Relaxed crystal structures

ZrGa2 (Cmcm), relaxed in r2SCAN:
{"group": "Cmcm", "cell": {"a": 3.868, "b": 28.725, "c": 3.943}, "sites": [["Zr", "4c", 0, 0.2128, 0.25], ["Zr", "4c", 0, 0.8885, 0.25], ["Ga", "4c", 0, 0.0417, 0.25], ["Ga", "4c", 0, 0.4658, 0.25], ["Ga", "4c", 0, 0.6329, 0.25], ["Ga", "4c", 0, 0.3101, 0.25]]}

Zr2Ga3 (Immm), no spin, relaxed in r2SCAN:
{"group": "Immm", "cell": {"a": 4.04, "b": 3.935, "c": 23.107}, "sites": [["Zr", "4i", 0, 0, 0.0846], ["Ga", "4i", 0, 0, 0.3969], ["Ga", "4j", 0.5, 0, 0.1787], ["Zr", "4j", 0.5, 0, 0.299], ["Ga", "2b", 0, 0.5, 0.5], ["Ga", "2d", 0.5, 0, 0.5]]}

ZrGa2 (I4/mmm), relaxed in r2SCAN:
{"group": "I4/mmm", "cell": {"a": 3.991, "c": 13.521}, "sites": [["Zr", "4e", 0, 0, 0.1526], ["Ga", "4e", 0, 0, 0.3556], ["Ga", "4c", 0, 0.5, 0]]}

ZrGa2 (Cmcm), relaxed in r2SCAN:
{"group": "Cmcm", "cell": {"a": 3.981, "b": 27.427, "c": 3.95}, "sites": [["Zr", "4c", 0, 0.4476, 0.25], ["Zr", "4c", 0, 0.2961, 0.25], ["Ga", "4c", 0, 0.03, 0.25], ["Ga", "4c", 0, 0.8745, 0.25], ["Ga", "4c", 0, 0.6253, 0.25], ["Ga", "4c", 0, 0.1956, 0.25]]}

ZrGa2 (P4/nmm), relaxed in r2SCAN:
{"group": "P4/nmm", "origin": 1, "cell": {"a": 3.906, "c": 6.988}, "sites": [["Ga", "2a", 0, 0, 0], ["Zr", "2c", 0, 0.5, 0.3339], ["Ga", "2c", 0, 0.5, 0.7236]]}

ZrGa2 (P4/mmm), relaxed in r2SCAN:
{"group": "P4/mmm", "cell": {"a": 4.015, "c": 7.135}, "sites": [["Zr", "2g", 0, 0, 0.27], ["Ga", "2h", 0.5, 0.5, 0.3137], ["Ga", "2f", 0, 0.5, 0]]}

ZrGa2 (I41/amd), relaxed in r2SCAN:
{"group": "I4_1/amd", "origin": 2, "cell": {"a": 4.061, "c": 25.723}, "sites": [["Zr", "8e", 0, 0.25, 0.4497], ["Ga", "8e", 0, 0.25, 0.9637], ["Ga", "8e", 0, 0.25, 0.1245]]}
